Relaxed surfaces of Ba3Mo2O9 (R-3c)

Miller indices refer to the conventional cell with roughly a = 10.3 Å, c = 14.2 Å. A slab's termination, or an adsorbate's site, needn't be the most stable one. Unless it was free, the lattice is the bulk crystal's, which may come from another functional.

A (01-12) slab (12 Ba, 8 Mo and 36 O atoms), relaxed in r2SCAN:
56
Lattice="7.4689 0 0 0 10.1307 0 0 0 26.5103" pbc="T T F"
O 5.528 1.042 7.912
O 1.793 4.024 7.912
O 2.963 6.645 8.683
O 6.697 8.551 8.683
Ba 3.001 1.684 8.931
Ba 6.735 3.382 8.931
Mo 2.378 5.08 9.224
Mo 6.112 10.116 9.224
O 0.265 0.829 9.554
O 3.999 4.236 9.554
O 0.559 5.716 9.695
O 4.293 9.48 9.695
Ba 5.209 6.875 10.512
Ba 1.474 8.321 10.512
O 5.269 1.552 10.588
O 1.535 3.513 10.588
O 2.551 5.783 11.269
O 6.286 9.413 11.269
O 2.815 0.806 11.421
O 6.549 4.26 11.421
Mo 4.432 0.04 11.709
Mo 0.698 5.026 11.709
O 0.197 6.682 12.225
O 3.932 8.514 12.225
Ba 0.103 1.624 12.262
Ba 3.838 3.442 12.262
O 5.04 0.804 13.212
O 1.305 4.261 13.212
O 4.967 5.87 13.298
O 1.233 9.326 13.298
Ba 2.435 6.689 14.248
Ba 6.169 8.507 14.248
O 2.341 1.616 14.285
O 6.075 3.449 14.285
Mo 5.575 5.105 14.801
Mo 1.84 10.091 14.801
O 7.192 5.871 15.089
O 3.457 9.325 15.089
O 7.456 0.718 15.241
O 3.721 4.348 15.241
O 4.738 6.617 15.922
O 1.003 8.579 15.922
Ba 4.798 1.809 15.999
Ba 1.064 3.256 15.999
O 1.979 0.651 16.815
O 5.714 4.415 16.815
O 2.273 5.895 16.957
O 6.008 9.301 16.957
Mo 0.16 0.015 17.286
Mo 3.895 5.051 17.286
Ba 7.006 6.749 17.58
Ba 3.272 8.447 17.58
O 7.044 1.58 17.828
O 3.309 3.486 17.828
O 4.479 6.107 18.598
O 0.745 9.089 18.598

A (10-14) slab (24 Ba, 16 Mo and 72 O atoms), relaxed in r2SCAN with the first 56 atoms held:
112
Lattice="10.1307 0 0 0 12.5863 0 0 0 30.7036" pbc="T T F"
O 4.254 3.581 12.179
O 5.877 9.874 12.179
Mo 5.065 5.173 12.361
Mo 5.065 11.466 12.361
O 1.629 2.106 12.572
O 8.501 8.399 12.572
Ba 6.722 2.091 12.674
Ba 3.409 8.384 12.674
O 9.313 0.8 13.091
O 0.818 7.093 13.091
O 4.324 0.618 13.259
O 5.807 6.911 13.259
O 3.583 5.718 13.733
Ba 8.378 5.718 13.733
Ba 1.753 12.011 13.733
O 6.548 12.011 13.733
O 5.807 4.524 14.207
O 4.324 10.818 14.207
O 0.818 4.342 14.375
O 9.313 10.635 14.375
Ba 3.409 3.051 14.792
Ba 6.722 9.345 14.792
O 8.501 3.036 14.894
O 1.629 9.329 14.894
Mo 5.065 6.262 15.105
Mo 5.065 12.556 15.105
O 5.877 1.561 15.287
O 4.254 7.855 15.287
O 0.812 1.72 15.417
O 9.319 8.013 15.417
Mo 0 3.312 15.599
Mo 0 9.605 15.599
O 3.436 0.245 15.81
O 6.695 6.538 15.81
Ba 8.475 0.23 15.912
Ba 1.656 6.523 15.912
O 4.248 5.232 16.328
O 5.883 11.525 16.328
O 9.39 5.05 16.497
O 0.741 11.343 16.497
O 1.482 3.857 16.971
Ba 6.818 3.857 16.971
Ba 3.312 10.15 16.971
O 8.648 10.15 16.971
O 9.39 2.663 17.444
O 0.741 8.957 17.444
O 4.248 2.481 17.613
O 5.883 8.774 17.613
Ba 1.656 1.19 18.029
Ba 8.475 7.484 18.029
O 6.695 1.175 18.132
O 3.436 7.468 18.132
Mo 0 4.401 18.343
Mo 0 10.694 18.343
O 0.812 5.994 18.525
O 9.319 12.287 18.525
O 9.449 1.795 7.84
O 0.682 8.088 7.84
O 1.694 0.286 8.556
O 8.437 6.579 8.556
O 0.765 5.472 9.005
O 9.366 11.765 9.005
Mo 0.037 0.776 9.058
Mo 10.094 7.069 9.058
Ba 8.798 3.918 9.34
Ba 1.332 10.211 9.34
O 0.824 2.459 10.064
O 9.307 8.752 10.064
O 8.717 1.367 10.499
O 1.414 7.66 10.499
Ba 3.122 1.232 10.587
Ba 7.008 7.525 10.587
O 0.761 0.084 11.073
O 9.37 6.377 11.073
O 4.287 6.234 11.15
O 5.844 12.527 11.15
Ba 1.594 5.024 11.539
Ba 8.537 11.317 11.539
O 6.664 4.847 11.579
O 3.467 11.14 11.579
Mo 10.12 1.843 11.869
Mo 0.01 8.136 11.869
O 9.323 3.457 12.052
O 0.808 9.75 12.052
O 5.873 6.118 18.652
O 4.258 12.411 18.652
Mo 5.055 1.438 18.835
Mo 5.076 7.731 18.835
O 8.532 4.727 19.125
O 1.598 11.02 19.125
Ba 3.471 4.55 19.164
Ba 6.659 10.844 19.164
O 5.826 3.197 19.63
O 0.778 3.34 19.553
O 4.305 9.49 19.63
O 9.352 9.633 19.553
Ba 8.188 2.049 20.116
Ba 1.943 8.342 20.116
O 3.652 1.914 20.204
O 6.479 8.207 20.204
O 5.89 0.822 20.64
O 4.241 7.115 20.64
Ba 6.398 5.656 21.364
Ba 3.733 11.949 21.364
Mo 5.102 2.505 21.646
Mo 5.028 8.798 21.646
O 4.3 4.102 21.699
O 5.831 10.395 21.699
O 6.759 2.995 22.148
O 3.371 9.289 22.148
O 4.383 1.486 22.864
O 5.748 7.779 22.864

A (11-26) slab (30 Ba, 20 Mo and 90 O atoms), relaxed in r2SCAN with the first 70 atoms held:
140
Lattice="12.5863 0 0 4.4321 15.5372 0 0 0 29.6617" pbc="T T F"
O 6.383 3.346 12.122
O 8.619 12.836 12.3
O 7.303 15.332 12.298
O 11.301 7.784 12.411
O 10.108 10.057 12.411
O 1.396 2.444 12.46
O 12.676 4.945 12.463
O 10.48 0.486 12.979
O 6.201 8.41 13.029
O 5.008 10.684 13.029
O 16.219 13.522 12.977
O 9.006 3.135 13.142
O 7.689 5.631 13.139
O 12.494 9.86 13.338
O 9.926 15.121 13.317
Ba 13.967 7.393 13.41
Ba 11.301 12.473 13.41
Ba 4.203 2.206 13.45
Mo 1.12 3.891 13.489
Mo 7.413 3.891 13.489
O 2.713 4.722 13.48
Ba 0.576 0.365 14.141
Ba 10.496 5.445 14.141
O 9.164 8.116 14.07
Mo 4.463 8.948 14.062
Mo 10.756 8.948 14.062
Ba 7.674 10.633 14.1
O 11.969 2.979 14.213
O 6.383 13.254 14.233
O 4.187 7.207 14.411
O 2.871 9.704 14.409
O 6.869 2.155 14.522
O 5.676 4.428 14.522
O 13.983 12.352 14.571
O 12.676 14.854 14.574
O 1.769 2.781 15.14
O 13.162 5.055 15.14
O 11.787 7.893 15.088
O 10.48 10.394 15.09
O 3.257 0.002 15.25
O 9.006 13.043 15.253
O 8.062 4.231 15.449
O 5.493 9.493 15.429
Ba 9.535 1.764 15.521
Ba 6.869 6.845 15.521
Ba 4.203 12.114 15.561
Mo 7.413 13.799 15.6
Mo 13.707 13.799 15.6
O 15.299 14.631 15.591
O 4.732 2.487 16.182
Mo 6.324 3.319 16.173
Mo 12.617 3.319 16.173
Ba 3.242 5.004 16.211
O 14.537 7.625 16.344
Ba 13.162 10.273 16.252
O 11.969 12.887 16.324
Ba 10.496 15.354 16.252
O 12.341 1.579 16.522
O 11.025 4.075 16.52
O 6.869 12.063 16.633
O 5.676 14.337 16.633
O 9.55 6.724 16.682
O 8.244 9.225 16.685
O 7.354 2.264 17.199
O 6.048 4.766 17.201
O 14.355 12.69 17.251
O 13.162 14.963 17.251
O 4.574 7.414 17.364
O 3.257 9.911 17.361
O 13.648 3.864 17.54
O 15.232 14.733 7.859
O 4.531 0.506 8.126
O 10.467 13.569 8.358
O 5.257 14.395 8.989
O 12.321 1.363 9.055
Ba 13.122 13.73 9.199
Mo 9.975 15.088 9.18
Mo 16.248 15.174 9.203
O 7.143 0.344 9.294
Ba 2.402 0.805 9.712
O 10.696 9.028 10.001
O 8.291 14.131 10.003
Ba 9.524 11.733 10.057
O 10.136 0.218 10.348
O 4.516 10.555 10.334
O 15.66 13.483 10.317
O 5.946 7.975 10.413
O 4.946 0.701 10.885
O 13.461 8.742 11.018
O 12.158 11.18 10.951
O 10.659 13.991 11.018
Ba 11.36 2.32 11.311
Mo 11.856 9.417 11.301
Mo 5.501 9.471 11.296
O 7.128 10.313 11.271
Ba 5.703 13.02 11.293
O 16.94 15.483 11.337
Ba 8.646 8.023 11.453
Ba 7.574 0.633 11.929
Mo 8.902 14.577 11.941
Mo 15.184 14.558 11.948
Ba 14.889 11.02 12.036
O 13.567 13.748 11.952
O 3.845 8.552 12.122
Ba 5.044 6.144 12.154
Ba 2.4 1.066 17.507
O 8.032 14.195 17.539
Ba 9.573 11.727 17.625
Ba 12.457 6.577 17.732
Mo 2.975 8.17 17.721
Mo 9.278 8.189 17.714
O 10.896 8.999 17.709
Ba 15.816 14.724 18.209
O 7.522 7.264 18.324
Ba 8.671 4.89 18.35
Ba 6.173 9.727 18.368
O 4.748 12.434 18.39
Mo 6.375 13.276 18.366
Mo 12.607 13.33 18.36
O 13.803 8.756 18.643
O 11.002 14.005 18.644
O 12.304 11.567 18.711
O 2.498 6.509 18.777
O 5.93 14.772 19.249
O 9.894 6.992 19.314
O 8.803 9.264 19.344
O 7.36 12.192 19.328
Ba 14.938 11.014 19.605
O 3.585 8.616 19.659
O 13.766 13.719 19.661
Ba 5.042 6.404 19.949
O 12.888 6.866 20.368
Mo 8.215 7.573 20.459
Mo 14.488 7.659 20.482
Ba 11.341 9.017 20.463
O 7.709 5.847 20.607
O 6.619 8.352 20.673
O 13.996 9.178 21.304
O 2.913 6.704 21.535
O 9.23 8.014 21.802
